Relaxed point defects in YSc3O6 (Ia-3)

Each is one defect in a periodic cell, named by the atoms that it adds and removes. Nearby atoms may have rearranged, and its site needn't be the most stable one. Unless it was free, the lattice is the bulk crystal's, which may come from another functional.

N in place of one O atom (NO95Sc48Y16, charge +1), loosely relaxed in r2SCAN:
160
Lattice="-10.0318 -10.0318 0 -10.0318 0 -10.0318 0 -10.0318 -10.0318" pbc="T T T"
Y -15.058 -15.047 -20.044
O -11.504 -11.348 -19.051
O -14.024 -13.555 -18.738
O -16.362 -16.079 -18.592
Sc -12.245 -10.044 -17.587
Sc -12.841 -15.047 -17.548
Sc -10.024 -7.528 -17.295
Sc -15.044 -12.537 -17.243
O -8.706 -9.009 -16.576
O -16.364 -14.02 -16.542
O -13.729 -11.052 -16.542
O -16.063 -18.579 -16.396
O -14.024 -16.525 -16.378
O -11.054 -11.509 -16.379
O -18.546 -16.329 -16.174
O -11.54 -8.74 -16.156
O -13.552 -13.719 -16.071
Y -20.008 -15.073 -15.071
Sc -17.549 -12.85 -15.05
Sc -12.534 -12.225 -15.054
Y -10.048 -10.01 -15.081
Sc -7.549 -7.74 -15.121
Sc -12.551 -17.252 -15.048
Y -15.038 -15.033 -15.05
Y -10.028 -15.042 -15.047
Y -15.048 -10.044 -15.045
Y -5.067 -10.032 -15.044
O -13.619 -18.743 -14.032
O -16.527 -16.348 -14.044
O -11.512 -13.718 -14.028
O -8.539 -11.274 -14.02
O -13.547 -8.725 -14.044
N -9.439 -7.994 -13.97
O -10.644 -7.013 -13.975
O -11.058 -16.533 -13.738
O -16.073 -13.555 -13.727
O -14.014 -11.522 -13.726
O -13.735 -16.08 -13.56
O -18.745 -14.048 -13.559
O -8.695 -13.99 -13.572
O -11.341 -11.04 -13.571
O -6.504 -8.983 -13.604
Sc -15.084 -17.553 -12.866
Sc -10.041 -12.533 -12.852
Sc -2.83 -10.034 -12.551
Sc -17.246 -15.051 -12.533
Sc -12.236 -15.049 -12.55
Sc -7.779 -10.135 -12.462
Sc -12.829 -10.037 -12.537
Sc -12.292 -4.895 -12.458
Sc -10.028 -17.556 -12.253
Sc -15.043 -12.54 -12.236
Sc -5.018 -12.534 -12.235
Sc -10 -7.537 -12.052
O -11.358 -19.043 -11.55
O -8.697 -16.068 -11.553
O -13.722 -14.026 -11.522
O -16.363 -11.055 -11.526
O -6.319 -11.065 -11.506
O -11.055 -13.552 -11.366
O -19.031 -11.525 -11.367
O -11.365 -9.033 -11.45
O -4.014 -8.553 -11.373
O -14.017 -8.549 -11.365
O -6.035 -6.5 -11.36
O -8.686 -6.01 -11.443
O -8.995 -11.541 -11.331
O -11.07 -3.498 -11.331
O -11.512 -16.367 -11.072
O -16.527 -13.727 -11.059
O -6.501 -13.723 -11.052
O -13.553 -11.357 -11.06
O -3.533 -11.352 -11.054
O -8.533 -8.732 -11.107
O -11.527 -6.308 -11.14
Sc -7.515 -17.254 -10.062
Y -10.024 -15.048 -10.06
Sc -2.508 -7.826 -10.06
Y -15.039 -15.044 -10.039
Sc -12.54 -12.851 -10.038
Sc -7.524 -12.253 -9.995
Sc -17.547 -12.233 -10.039
Y -10.033 -10.058 -10
Y -15.042 -10.036 -10.043
Y -5.003 -10.028 -10.014
Sc -12.546 -7.841 -10.028
Sc -7.506 -7.196 -10.013
Y -10.036 -4.994 -10.005
Sc -12.538 -2.786 -9.992
O -8.555 -13.725 -9.014
O -11.52 -11.362 -8.994
O -16.523 -8.708 -9.033
O -6.513 -8.715 -9.015
O -13.539 -6.326 -9.024
O -3.526 -6.339 -9.019
O -8.541 -3.692 -9.003
O -9.005 -16.543 -8.758
O -1.022 -8.536 -8.754
O -14.02 -13.566 -8.713
O -16.059 -11.52 -8.72
O -6.037 -11.52 -8.705
O -11.043 -8.543 -8.704
O -9.017 -6.499 -8.701
O -11.348 -14.039 -8.559
O -13.715 -9.007 -8.56
O -3.696 -9.001 -8.56
O -6.339 -6.039 -8.555
O -8.702 -1.02 -8.569
O -8.712 -11.071 -8.523
O -11.35 -3.975 -8.527
Sc -10.046 -12.554 -7.821
Sc -15.04 -7.529 -7.838
Sc -5.019 -7.526 -7.84
Sc -10.013 -2.494 -7.828
Sc -7.807 -15.032 -7.564
Sc -17.241 -10.026 -7.548
Sc -12.241 -10.031 -7.51
Sc -7.218 -10.031 -7.513
Sc -7.821 -5.013 -7.512
Sc -2.805 -5.017 -7.54
Sc -10.03 -7.523 -7.205
Sc -5.012 -2.507 -7.225
O -13.738 -11.046 -6.484
O -8.707 -9.008 -6.495
O -11.35 -6.038 -6.497
O -1.318 -6.045 -6.493
O -6.318 -4.003 -6.485
O -3.992 -6.513 -6.353
O -9.015 -13.574 -6.331
O -11.063 -11.526 -6.331
O -6.031 -8.552 -6.342
O -8.994 -3.52 -6.335
O -3.511 -3.691 -6.053
O -6.513 -1.329 -6.058
O -6.505 -11.356 -6.034
O -11.523 -8.716 -6.026
O -8.533 -6.331 -6.026
Sc -2.512 -7.29 -5.11
Sc -12.541 -12.239 -5.02
Y -10.029 -10.037 -5.013
Sc -7.506 -7.826 -5.015
Y -4.966 -5.011 -5.01
Sc -7.515 -2.809 -5.022
O -8.545 -11.364 -3.995
O -6.438 -6.335 -4
O -1.472 -3.779 -3.991
O -8.996 -8.549 -3.704
O -6.02 -3.53 -3.698
O -4.007 -1.487 -3.698
O -3.517 -6.065 -3.579
O -11.362 -11.091 -3.538
O -6.318 -8.998 -3.523
Sc -10.015 -12.545 -2.817
Sc -4.973 -7.527 -2.831
Sc -7.819 -10.032 -2.516
Sc -7.197 -5.012 -2.519
O -3.719 -3.973 -1.475
O -6.009 -6.491 -1.342
O -8.544 -8.712 -1.041
Y -10.028 -10.031 -0.024

N in place of one O atom (NO95Sc48Y16, atomic moments summing to 0.7 μB), relaxed in r2SCAN:
160
Lattice="-10.0318 -10.0318 0 -10.0318 0 -10.0318 0 -10.0318 -10.0318" pbc="T T T"
O -11.518 -11.353 -19.038
O -14.029 -13.566 -18.743
O -16.371 -16.075 -18.579
Sc -12.85 -15.051 -17.554
Sc -12.23 -10.029 -17.554
Sc -10.03 -7.524 -17.256
Sc -15.045 -12.54 -17.248
O -8.704 -9.004 -16.561
O -16.366 -14.025 -16.534
O -13.722 -11.052 -16.532
O -16.04 -18.607 -16.393
O -14.031 -16.532 -16.367
O -11.046 -11.518 -16.369
O -18.57 -16.36 -16.099
O -13.554 -13.72 -16.074
O -11.506 -8.716 -16.063
Y -10.01 -10.048 -15.062
Sc -7.483 -7.797 -15.099
Sc -12.545 -17.253 -15.048
Y -15.033 -15.033 -15.041
Sc -17.557 -12.851 -15.05
Sc -12.536 -12.229 -15.045
Y -15.049 -10.035 -15.046
Y -10.02 -5.04 -15.036
O -13.573 -18.747 -14.027
O -16.508 -16.358 -14.033
O -11.519 -13.729 -14.026
O -8.545 -11.377 -14.028
O -13.566 -8.712 -14.025
O -11.056 -16.54 -13.728
O -16.072 -13.558 -13.724
O -14.024 -11.52 -13.725
N -8.997 -8.447 -13.738
O -11.076 -6.505 -13.713
O -13.721 -16.075 -13.56
O -18.74 -14.03 -13.562
O -8.713 -14.038 -13.565
O -11.348 -11.055 -13.566
O -6.358 -9.008 -13.562
Sc -15.052 -17.555 -12.85
Sc -10.035 -12.55 -12.852
Sc -17.249 -15.054 -12.542
Sc -12.232 -15.053 -12.54
Sc -7.823 -10.081 -12.54
Sc -12.842 -10.031 -12.54
Sc -2.819 -10.036 -12.542
Sc -12.241 -5.012 -12.539
Sc -10.034 -17.561 -12.234
Sc -5.014 -12.551 -12.233
Sc -15.048 -12.541 -12.232
Sc -10.057 -7.493 -12.183
O -11.357 -19.046 -11.519
O -8.712 -16.075 -11.522
O -13.726 -14.029 -11.52
O -16.372 -11.058 -11.519
O -6.338 -11.068 -11.519
O -11.372 -9.01 -11.489
O -8.709 -6.016 -11.487
O -11.056 -13.564 -11.356
O -19.043 -11.522 -11.355
O -9.007 -11.529 -11.354
O -14.034 -8.549 -11.354
O -3.997 -8.549 -11.355
O -6.038 -6.502 -11.356
O -11.058 -3.526 -11.352
O -11.518 -16.374 -11.055
O -16.532 -13.729 -11.056
O -6.504 -13.732 -11.052
O -13.56 -11.358 -11.057
O -3.533 -11.356 -11.054
O -8.543 -8.71 -11.092
O -11.544 -6.317 -11.034
Sc -7.525 -17.252 -10.035
Y -10.033 -15.051 -10.036
Sc -12.54 -12.851 -10.033
Sc -17.555 -12.237 -10.035
Sc -7.524 -12.24 -10.026
Y -15.049 -10.037 -10.037
Y -10.03 -10.037 -10.036
Y -5.017 -10.033 -10.033
Sc -12.547 -7.839 -10.027
Sc -2.51 -7.835 -10.035
Sc -7.524 -7.211 -10.038
Y -15.048 -5.023 -10.032
Y -10.04 -5.007 -10.019
Y -5.014 -5.017 -10.033
Sc -12.542 -2.815 -10.028
O -8.551 -13.726 -9.011
O -11.514 -11.357 -9.013
O -16.532 -8.714 -9.02
O -6.51 -8.714 -9.017
O -13.566 -6.342 -9.004
O -3.53 -6.342 -9.01
O -8.545 -3.696 -9.005
O -9.012 -16.535 -8.72
O -14.024 -13.566 -8.71
O -16.067 -11.525 -8.713
O -6.038 -11.52 -8.71
O -11.05 -8.554 -8.709
O -1.026 -8.547 -8.712
O -9.013 -6.508 -8.71
O -13.722 -9.018 -8.551
O -6.339 -6.042 -8.55
O -8.708 -1.028 -8.551
O -11.354 -14.03 -8.547
O -8.71 -11.058 -8.547
O -3.697 -9.014 -8.548
O -11.358 -3.987 -8.536
Sc -10.034 -12.545 -7.83
Sc -15.041 -7.529 -7.839
Sc -5.018 -7.526 -7.833
Sc -10.028 -2.51 -7.832
Sc -7.829 -15.042 -7.532
Sc -17.241 -10.038 -7.533
Sc -12.232 -10.037 -7.523
Sc -7.218 -10.034 -7.524
Sc -7.834 -5.025 -7.524
Sc -2.813 -5.022 -7.522
Sc -10.033 -7.531 -7.216
Sc -5.016 -2.516 -7.217
O -13.728 -11.061 -6.501
O -8.712 -9.016 -6.501
O -11.357 -6.045 -6.504
O -1.32 -6.042 -6.497
O -6.339 -4.003 -6.505
O -9.014 -13.567 -6.334
O -11.056 -11.521 -6.339
O -6.04 -8.55 -6.341
O -3.993 -6.509 -6.339
O -9.011 -3.538 -6.339
O -6.501 -11.356 -6.04
O -11.521 -8.715 -6.037
O -8.549 -6.345 -6.038
O -3.531 -3.701 -6.039
O -6.506 -1.333 -6.04
Sc -12.538 -12.241 -5.018
Y -10.033 -10.037 -5.016
Sc -7.526 -7.838 -5.016
Sc -2.507 -7.223 -5.012
Y -10.036 -5.023 -5.019
Y -5.017 -5.025 -5.018
Sc -7.523 -2.832 -5.022
Y -5.022 -0.015 -5.012
O -8.547 -11.358 -3.995
O -6.506 -6.343 -3.996
O -1.48 -3.702 -3.997
O -9.012 -8.552 -3.695
O -6.038 -3.538 -3.695
O -3.993 -1.497 -3.693
O -11.356 -11.059 -3.531
O -6.341 -9.014 -3.531
O -3.702 -6.039 -3.529
Sc -10.032 -12.545 -2.817
Sc -5.019 -7.528 -2.816
Sc -7.834 -10.037 -2.509
Sc -7.218 -5.022 -2.509
O -3.698 -3.994 -1.484
O -6.041 -6.504 -1.324
O -8.549 -8.714 -1.025
Y -0.001 -0.002 -0.001

N in place of one O atom (NO95Sc48Y16, charge +2, atomic moments summing to 0.8 μB), loosely relaxed in r2SCAN:
160
Lattice="-10.0318 -10.0318 0 -10.0318 0 -10.0318 0 -10.0318 -10.0318" pbc="T T T"
O -11.509 -11.342 -19.037
O -14.024 -13.553 -18.73
O -16.366 -16.079 -18.583
Sc -12.25 -10.032 -17.585
Sc -12.841 -15.045 -17.543
Sc -10.027 -7.522 -17.287
Sc -15.046 -12.535 -17.239
O -8.687 -9 -16.556
O -16.368 -14.019 -16.538
O -13.723 -11.051 -16.535
O -16.046 -18.573 -16.401
O -14.028 -16.523 -16.378
O -11.047 -11.518 -16.378
O -18.571 -16.328 -16.141
O -13.555 -13.719 -16.064
O -11.515 -8.741 -16.125
Sc -7.476 -7.763 -15.196
Y -10.036 -10.081 -15.134
Sc -12.556 -17.254 -15.046
Y -15.041 -15.034 -15.048
Y -10.033 -15.042 -15.044
Sc -17.543 -12.84 -15.044
Sc -12.546 -12.23 -15.046
Y -15.054 -10.042 -15.043
Y -5.065 -10.046 -15.036
O -16.547 -16.356 -14.056
O -13.631 -18.744 -14.029
O -11.513 -13.711 -14.02
O -8.536 -11.274 -14.014
O -13.549 -8.72 -14.05
N -9.5 -7.963 -13.957
O -10.524 -7.032 -13.952
O -11.066 -16.531 -13.735
O -16.079 -13.557 -13.723
O -14.012 -11.52 -13.722
O -13.746 -16.081 -13.554
O -18.761 -14.05 -13.568
O -8.697 -13.989 -13.569
O -11.327 -11.021 -13.58
O -6.538 -8.977 -13.63
Sc -15.089 -17.552 -12.864
Sc -10.042 -12.538 -12.845
Sc -12.241 -15.051 -12.547
Sc -17.254 -15.043 -12.543
Sc -12.836 -10.04 -12.545
Sc -2.832 -10.028 -12.546
Sc -7.773 -10.149 -12.449
Sc -12.304 -4.871 -12.446
Sc -10.032 -17.553 -12.251
Sc -15.046 -12.541 -12.233
Sc -5.021 -12.532 -12.231
Sc -10.029 -7.532 -11.952
O -11.364 -19.037 -11.543
O -8.697 -16.069 -11.546
O -13.726 -14.024 -11.523
O -16.366 -11.055 -11.527
O -6.313 -11.059 -11.501
O -11.364 -9.029 -11.456
O -8.702 -6.019 -11.457
O -11.056 -13.551 -11.359
O -19.037 -11.52 -11.36
O -14.012 -8.55 -11.369
O -4.022 -8.548 -11.367
O -6.05 -6.496 -11.368
O -8.991 -11.543 -11.328
O -11.077 -3.49 -11.326
O -11.515 -16.363 -11.067
O -16.537 -13.727 -11.063
O -6.505 -13.719 -11.051
O -13.551 -11.355 -11.063
O -3.532 -11.349 -11.051
O -8.543 -8.734 -11.102
O -11.532 -6.302 -11.132
Sc -7.518 -17.256 -10.06
Y -10.024 -15.048 -10.056
Y -15.044 -10.035 -10.05
Sc -2.513 -7.818 -10.059
Y -15.046 -15.045 -10.046
Y -5.038 -15.038 -10.003
Sc -12.546 -12.852 -10.042
Sc -7.522 -12.256 -9.985
Sc -17.547 -12.229 -10.046
Y -10.04 -10.073 -9.995
Y -4.997 -10.03 -10.005
Sc -12.562 -7.844 -10.014
Sc -7.504 -7.194 -10.007
Y -10.031 -4.975 -10.003
Sc -12.545 -2.778 -9.981
O -8.554 -13.727 -9.008
O -11.526 -11.366 -8.991
O -16.519 -8.708 -9.031
O -6.516 -8.713 -9.017
O -13.546 -6.326 -9.024
O -3.538 -6.337 -9.018
O -8.54 -3.685 -9
O -9.005 -16.54 -8.744
O -14.025 -13.568 -8.716
O -16.061 -11.518 -8.724
O -6.039 -11.519 -8.7
O -11.044 -8.543 -8.711
O -1.028 -8.532 -8.738
O -9.023 -6.495 -8.709
O -13.715 -9.007 -8.564
O -3.697 -8.997 -8.55
O -6.346 -6.037 -8.559
O -8.705 -1.012 -8.562
O -11.349 -14.045 -8.549
O -8.716 -11.07 -8.522
O -11.349 -3.974 -8.526
Sc -15.026 -7.518 -7.852
Sc -10.054 -12.544 -7.83
Sc -5.036 -7.529 -7.847
Sc -10.006 -2.502 -7.838
Sc -7.808 -15.035 -7.559
Sc -17.234 -10.041 -7.565
Sc -2.819 -5.008 -7.552
Sc -12.244 -10.03 -7.505
Sc -7.222 -10.029 -7.51
Sc -7.821 -5.012 -7.507
Sc -10.033 -7.521 -7.207
Sc -5.013 -2.507 -7.228
O -13.743 -11.045 -6.482
O -8.71 -9.004 -6.494
O -1.339 -6.053 -6.472
O -11.354 -6.037 -6.494
O -6.317 -4.002 -6.481
O -4.012 -6.515 -6.356
O -9.009 -13.554 -6.341
O -11.064 -11.528 -6.329
O -6.035 -8.552 -6.341
O -8.997 -3.514 -6.333
O -3.51 -3.689 -6.055
O -6.518 -1.328 -6.061
O -6.505 -11.353 -6.032
O -11.528 -8.715 -6.028
O -8.535 -6.327 -6.028
Sc -2.566 -7.281 -5.15
Y -10.004 -14.994 -5.088
Sc -12.547 -12.229 -5.019
Y -10.03 -10.031 -5.012
Sc -7.508 -7.82 -5.013
Y -4.967 -4.998 -5.002
Sc -7.513 -2.814 -5.02
O -8.548 -11.361 -3.989
O -6.431 -6.331 -3.995
O -1.486 -3.769 -3.981
O -8.997 -8.543 -3.702
O -6.021 -3.525 -3.694
O -4.01 -1.486 -3.694
O -3.485 -6.067 -3.595
O -11.366 -11.083 -3.536
O -6.317 -8.993 -3.518
Sc -10.019 -12.532 -2.811
Sc -4.977 -7.524 -2.827
Sc -7.822 -10.024 -2.513
Sc -7.2 -5.012 -2.514
O -3.73 -3.97 -1.468
O -6.007 -6.489 -1.335
O -8.548 -8.71 -1.036
Y -10.035 -10.024 -0.021

Sn in place of one Y atom (O48Sc24SnY7, charge +1), loosely relaxed in r2SCAN:
80
Lattice="0 0 -10.0318 0 10.0318 0 10.0318 0 0" pbc="T T T"
Sc 7.529 2.171 -10.017
Sc 2.507 2.818 -9.998
O 8.645 8.762 -9.146
O 3.553 1.335 -9.008
O 6.519 3.691 -9.018
O 1.471 6.379 -9.011
O 9.138 1.384 -8.767
O 1.026 3.554 -8.7
O 6.042 6.523 -8.729
O 3.95 8.552 -8.717
O 1.266 9.139 -8.652
O 6.376 1.025 -8.562
O 8.711 6.079 -8.558
O 3.694 3.996 -8.543
Sc 0.016 7.529 -7.863
Sc 5.031 2.516 -7.831
Sc 2.814 0.034 -7.527
Sc 2.201 5.033 -7.52
Sc 7.222 5.026 -7.531
Sc 7.856 10.013 -7.536
Sc 0.034 2.508 -7.217
Sc 5.002 7.524 -7.23
O 1.333 1.027 -6.481
O 8.72 3.989 -6.527
O 3.688 6.049 -6.498
O 6.337 9.012 -6.528
O 9.004 8.557 -6.384
O 3.994 1.491 -6.341
O 6.049 3.537 -6.345
O 1.016 6.521 -6.343
O 8.551 1.316 -6.085
O 6.493 6.341 -6.055
O 1.49 3.695 -6.039
O 3.511 8.725 -6.046
Y -0.001 0.001 -5.019
Y 5.016 0.001 -5.02
Sc 2.514 2.203 -5.003
Sc 7.524 2.804 -5.032
Y 5.014 5.015 -5.022
Y 10.029 5.013 -5.02
Sc 2.504 7.226 -5.01
Sc 7.514 7.828 -5.038
O 6.52 1.307 -3.992
O 3.536 3.69 -3.987
O 8.538 6.336 -4.002
O 1.478 8.712 -3.955
O 1.025 1.476 -3.656
O 9.011 3.507 -3.696
O 3.979 6.494 -3.695
O 6.033 8.539 -3.699
O 8.695 9.004 -3.56
O 3.691 1.018 -3.512
O 6.34 3.982 -3.543
O 1.307 6.043 -3.516
Sc 5.027 2.506 -2.812
Sc 9.994 7.523 -2.823
Sc 2.169 0.019 -2.506
Sc 2.805 5.002 -2.511
Sc 7.828 4.997 -2.521
Sc 7.214 9.995 -2.513
Sc 10.012 2.501 -2.176
Sc 4.998 7.515 -2.207
O 1.316 3.952 -1.484
O 6.335 6.033 -1.498
O 3.65 9.006 -1.479
O 8.76 0.891 -1.39
O 6.078 1.479 -1.323
O 3.988 3.509 -1.311
O 9.003 6.476 -1.34
O 0.892 8.644 -1.272
O 8.554 3.651 -1.03
O 3.509 6.338 -1.023
O 6.475 8.695 -1.033
O 1.385 1.269 -0.894
Sn 10.029 0.001 -0.006
Y 5.015 5.016 -0.002
Y 10.028 5.013 -0.003
Sc 7.522 7.213 -0.041
Sc 2.502 7.857 -0.021
Y 5.015 10.03 -0.004

Sn in place of one Y atom (O96Sc48SnY15, charge -1), relaxed in r2SCAN:
160
Lattice="-10.0318 -10.0318 0 -10.0318 0 -10.0318 0 -10.0318 -10.0318" pbc="T T T"
O -11.629 -11.424 -18.906
O -14.033 -13.577 -18.737
O -16.366 -16.071 -18.575
Sc -12.848 -15.054 -17.556
Sc -12.247 -10.016 -17.551
Sc -10.044 -7.532 -17.258
Sc -15.037 -12.538 -17.244
O -16.366 -14.026 -16.534
O -13.726 -11.054 -16.512
O -8.71 -9.007 -16.535
O -16.07 -18.575 -16.366
O -14.026 -16.535 -16.366
O -11.04 -11.526 -16.326
O -18.575 -16.367 -16.07
O -13.556 -13.727 -16.065
O -11.511 -8.706 -16.038
Sc -17.555 -12.849 -15.054
Sc -7.525 -7.83 -15.052
Sc -12.537 -17.245 -15.037
Y -15.045 -15.046 -15.045
Y -10.032 -15.044 -15.049
Sc -12.535 -12.227 -15.041
Y -15.049 -10.033 -15.044
Y -10.026 -10.029 -15.046
O -13.576 -18.737 -14.033
O -16.533 -16.366 -14.026
O -11.511 -13.717 -14.019
O -8.537 -11.352 -14.022
O -13.566 -8.707 -14.021
O -11.053 -16.514 -13.727
O -16.064 -13.557 -13.726
O -14.018 -11.512 -13.717
O -9.005 -8.542 -13.722
O -11.054 -6.5 -13.723
O -13.726 -16.065 -13.557
O -18.736 -14.034 -13.576
O -8.706 -14.022 -13.567
O -6.341 -9.009 -13.565
O -11.347 -11.046 -13.546
Sc -15.053 -17.556 -12.849
Sc -10.027 -12.537 -12.846
Sc -17.243 -15.038 -12.538
Sc -12.226 -15.041 -12.535
Sc -12.845 -10.028 -12.536
Sc -7.828 -10.031 -12.538
Sc -2.815 -10.017 -12.543
Sc -12.232 -5.011 -12.537
Sc -10.014 -17.552 -12.247
Sc -15.04 -12.535 -12.227
Sc -5.01 -12.537 -12.233
Sc -10.03 -7.521 -12.232
O -11.422 -18.907 -11.627
O -8.705 -16.039 -11.511
O -13.717 -14.019 -11.511
O -6.337 -11.055 -11.518
O -16.325 -11.04 -11.526
O -11.351 -9.005 -11.513
O -8.707 -6.039 -11.524
O -18.905 -11.629 -11.424
O -9.005 -11.514 -11.352
O -14.021 -8.538 -11.352
O -4.033 -8.549 -11.353
O -6.042 -6.495 -11.357
O -11.057 -3.526 -11.354
O -11.045 -13.547 -11.347
O -16.512 -13.727 -11.053
O -6.499 -13.723 -11.054
O -3.525 -11.354 -11.058
O -8.547 -8.709 -11.055
O -11.517 -6.338 -11.056
O -11.525 -16.326 -11.04
O -13.546 -11.348 -11.046
Sc -2.504 -7.818 -10.053
Sc -7.531 -17.259 -10.044
Y -15.043 -15.049 -10.032
Y -10.028 -15.047 -10.026
Sc -12.535 -12.846 -10.028
Sc -17.551 -12.247 -10.015
Sc -7.521 -12.232 -10.03
Y -15.046 -10.026 -10.029
Y -10.03 -10.031 -10.031
Y -5.009 -10.038 -10.028
Sc -12.538 -7.829 -10.03
Sc -7.523 -7.216 -10.033
Y -10.028 -5.01 -10.038
Sc -12.542 -2.816 -10.016
O -8.541 -13.722 -9.006
O -11.512 -11.352 -9.005
O -16.535 -8.711 -9.007
O -6.511 -8.715 -9.014
O -13.565 -6.342 -9.009
O -3.541 -6.338 -9.008
O -8.537 -3.725 -9.015
O -9.007 -16.536 -8.711
O -14.021 -13.567 -8.706
O -16.038 -11.512 -8.706
O -6.038 -11.524 -8.708
O -11.054 -8.548 -8.709
O -1.107 -8.487 -8.677
O -9.013 -6.512 -8.715
O -6.341 -6.042 -8.55
O -11.351 -14.022 -8.537
O -8.708 -11.055 -8.548
O -13.721 -9.007 -8.541
O -3.723 -9.015 -8.537
O -11.353 -4.034 -8.55
O -8.675 -1.11 -8.483
Sc -10.029 -12.539 -7.828
Sc -15.052 -7.527 -7.83
Sc -5.018 -7.527 -7.834
Sc -10.053 -2.505 -7.817
Sc -7.829 -15.053 -7.526
Sc -17.258 -10.045 -7.531
Sc -12.231 -10.031 -7.521
Sc -7.215 -10.033 -7.524
Sc -7.834 -5.019 -7.527
Sc -2.816 -5.023 -7.525
Sc -10.033 -7.524 -7.215
Sc -5.011 -2.507 -7.215
O -13.722 -11.054 -6.499
O -8.714 -9.014 -6.511
O -11.356 -6.042 -6.494
O -1.324 -6.037 -6.497
O -6.336 -3.997 -6.504
O -9.008 -13.566 -6.342
O -11.055 -11.518 -6.338
O -6.041 -8.551 -6.341
O -3.997 -6.504 -6.336
O -9.008 -3.542 -6.338
O -6.494 -11.358 -6.043
O -11.524 -8.708 -6.038
O -8.55 -6.342 -6.041
O -3.528 -3.696 -6.037
O -6.496 -1.325 -6.037
Sc -12.537 -12.233 -5.011
Y -10.037 -10.029 -5.01
Sc -7.526 -7.835 -5.018
Sc -2.506 -7.215 -5.012
Y -5.016 -5.016 -5.016
Y 0 -5.019 -5.019
Sc -7.525 -2.817 -5.024
Y -5.018 0 -5.018
O -8.549 -11.354 -4.034
O -6.503 -6.336 -3.997
O -1.488 -3.701 -3.998
O -9.014 -8.538 -3.724
O -6.037 -3.529 -3.696
O -3.997 -1.489 -3.701
O -11.353 -11.058 -3.525
O -6.338 -9.009 -3.541
O -3.695 -6.038 -3.529
Sc -10.016 -12.543 -2.816
Sc -5.023 -7.526 -2.816
Sc -7.817 -10.054 -2.504
Sc -7.214 -5.012 -2.507
O -3.701 -3.998 -1.489
O -6.036 -6.497 -1.325
O -8.485 -8.677 -1.108
Y -5.018 -5.02 0
Sn -0.041 -0.039 -0.04
